Relaxed crystal structures

RbIrF6 (R-3), relaxed in r2SCAN:
{"group": "R-3", "cell": {"a": 7.622, "c": 7.526}, "sites": [["Rb", "3b", 0, 0, 0.5], ["Ir", "3a", 0, 0, 0], ["F", "18f", 0.1679, 0.9425, 0.1444]]}

Rb2IrTe2 (Immm), relaxed in r2SCAN:
{"group": "Immm", "cell": {"a": 4.019, "b": 8.254, "c": 10.638}, "sites": [["Ir", "2a", 0, 0, 0], ["Te", "4h", 0, 0.293, 0.5], ["Rb", "4j", 0.5, 0, 0.3027]]}

RbIrF5 (P4/mmm), relaxed in r2SCAN:
{"group": "P4/mmm", "cell": {"a": 5.681, "c": 4.001}, "sites": [["Rb", "1a", 0, 0, 0], ["Ir", "1d", 0.5, 0.5, 0.5], ["F", "1c", 0.5, 0.5, 0], ["F", "4k", 0.2615, 0.2615, 0.5]]}

RbPtIrF6 (Pmmm), relaxed in r2SCAN:
{"group": "Pmmm", "cell": {"a": 4.162, "b": 5.941, "c": 6.123}, "sites": [["Rb", "1a", 0, 0, 0], ["Pt", "1d", 0.5, 0, 0.5], ["Ir", "1f", 0.5, 0.5, 0], ["F", "1c", 0, 0, 0.5], ["F", "1e", 0, 0.5, 0], ["F", "4v", 0.5, 0.2443, 0.2169]]}

RbRhIrF6 (Pmmm), relaxed in r2SCAN:
{"group": "Pmmm", "cell": {"a": 4.144, "b": 5.934, "c": 6.092}, "sites": [["Rb", "1a", 0, 0, 0], ["Rh", "1d", 0.5, 0, 0.5], ["Ir", "1f", 0.5, 0.5, 0], ["F", "1c", 0, 0, 0.5], ["F", "1e", 0, 0.5, 0], ["F", "4v", 0.5, 0.2483, 0.2211]]}

RbIrTcF6 (F-43m), relaxed in r2SCAN:
{"group": "F-43m", "cell": {"a": 8.517}, "sites": [["Tc", "4a", 0, 0, 0], ["Ir", "4b", 0.5, 0.5, 0.5], ["Rb", "4c", 0.25, 0.25, 0.25], ["F", "24f", 0.2616, 0, 0]]}
